Relaxed point defects in BiSc6Se3 (P21/m)

Each is one defect in a periodic cell, named by the atoms that it adds and removes. Nearby atoms may have rearranged, and its site needn't be the most stable one. Unless it was free, the lattice is the bulk crystal's, which may come from another functional.

One Sc vacancy (Bi6Sc35Se18, net moment 2.9 μB), relaxed in r2SCAN:
59
Lattice="-11.3173 0 -0.029 16.3403 0 -10.3141 0 -11.6247 0" pbc="T T T"
Se 8.461 -8.813 -10.158
Se 8.461 -0.875 -10.158
Se 7.883 -4.844 -10.13
Sc 15.021 -8.838 -9.974
Sc 15.021 -0.85 -9.974
Sc 15.063 -4.844 -9.942
Sc 9.636 -6.567 -9.351
Sc 9.636 -3.12 -9.351
Bi 4.825 -6.839 -8.051
Bi 4.825 -2.848 -8.051
Bi 4.856 -10.656 -7.971
Sc 1.546 -6.694 -8.019
Sc 1.546 -2.993 -8.019
Sc 1.691 -10.656 -7.885
Sc 7.12 -8.733 -7.831
Sc 7.12 -0.954 -7.831
Sc 6.993 -4.844 -7.699
Se 8.682 -6.788 -6.797
Se 8.682 -2.899 -6.797
Se 8.66 -10.656 -6.747
Se 0.939 -8.679 -6.241
Se 0.939 -1.008 -6.241
Se 0.995 -4.844 -6.134
Sc 3.705 -4.844 -6.144
Sc 3.673 -8.735 -6.038
Sc 3.673 -0.952 -6.038
Sc -1.57 -4.844 -5.267
Sc -1.599 -8.744 -5.22
Sc -1.599 -0.943 -5.22
Sc 6.526 -10.656 -5.018
Sc 6.561 -6.774 -5.047
Sc 6.561 -2.914 -5.047
Sc 1.287 -10.656 -4.402
Sc 1.29 -6.795 -4.305
Se 3.987 -6.721 -4.262
Se 3.987 -2.966 -4.262
Sc 1.29 -2.892 -4.305
Se 3.977 -10.656 -4.106
Se -3.743 -8.706 -3.451
Se -3.676 -4.844 -3.48
Se -3.743 -0.981 -3.451
Sc -1.968 -6.79 -2.623
Sc -1.968 -2.898 -2.623
Sc -2.077 -10.656 -2.507
Sc 3.489 -8.574 -2.455
Sc 3.489 -1.113 -2.455
Bi 0.235 -8.773 -2.338
Bi 0.266 -4.844 -2.295
Sc 3.557 -4.844 -2.33
Bi 0.235 -0.915 -2.338
Sc -4.88 -8.479 -0.916
Sc -4.88 -1.208 -0.916
Sc -4.59 -4.844 -0.848
Sc -9.925 -6.923 -0.398
Sc -9.925 -2.765 -0.398
Sc -9.899 -10.656 -0.332
Se -3.399 -10.656 -0.174
Se -2.951 -6.818 -0.244
Se -2.951 -2.87 -0.244

One Se vacancy (Bi6Sc36Se17, net moment 2.7 μB), relaxed in r2SCAN:
59
Lattice="-11.3173 0 -0.029 16.3403 0 -10.3141 0 -11.6247 0" pbc="T T T"
Se 8.03 -8.71 -10.073
Se 8.002 -4.844 -10.058
Se 8.03 -0.977 -10.073
Sc 14.963 -8.744 -10.004
Sc 14.977 -4.844 -9.998
Sc 14.963 -0.944 -10.004
Sc 9.659 -10.656 -9.401
Sc 9.696 -6.766 -9.423
Sc 9.696 -2.921 -9.423
Sc 12.812 -10.656 -8.19
Bi 4.724 -10.656 -8.013
Sc 1.474 -6.821 -7.996
Bi 4.73 -6.79 -8.03
Sc 1.474 -2.867 -7.996
Bi 4.73 -2.897 -8.03
Sc 6.968 -8.726 -7.7
Sc 6.964 -4.844 -7.684
Sc 6.968 -0.961 -7.7
Se 8.672 -10.656 -6.795
Se 8.675 -6.786 -6.825
Se 8.675 -2.901 -6.825
Se 1.035 -8.768 -6.212
Se 1.044 -4.844 -6.191
Se 1.035 -0.919 -6.212
Sc 3.736 -8.709 -5.986
Sc 3.729 -4.844 -6.016
Sc 3.736 -0.978 -5.986
Sc -1.526 -8.717 -5.266
Sc -1.507 -4.844 -5.305
Sc -1.526 -0.97 -5.266
Sc 6.565 -10.656 -5.003
Sc 6.566 -6.795 -5.024
Sc 6.566 -2.892 -5.024
Sc 1.318 -10.656 -4.322
Sc 1.305 -6.798 -4.342
Sc 1.305 -2.889 -4.342
Se 4.001 -10.656 -4.131
Se 4.005 -6.774 -4.132
Se 4.005 -2.913 -4.132
Se -3.653 -8.731 -3.487
Se -3.607 -4.844 -3.535
Se -3.653 -0.956 -3.487
Sc -1.981 -6.818 -2.58
Sc -1.981 -2.869 -2.58
Sc -2.05 -10.656 -2.375
Bi 0.241 -4.844 -2.354
Bi 0.264 -8.73 -2.349
Sc 3.556 -8.71 -2.303
Sc 3.5 -4.844 -2.305
Bi 0.264 -0.957 -2.349
Sc 3.556 -0.977 -2.303
Sc -4.704 -4.844 -1.045
Sc -4.412 -9.042 -0.757
Sc -4.412 -0.645 -0.757
Sc -10.042 -6.786 -0.371
Sc -10.042 -2.901 -0.371
Sc -10.045 -10.656 -0.344
Se -3.128 -6.767 -0.243
Se -3.128 -2.92 -0.243
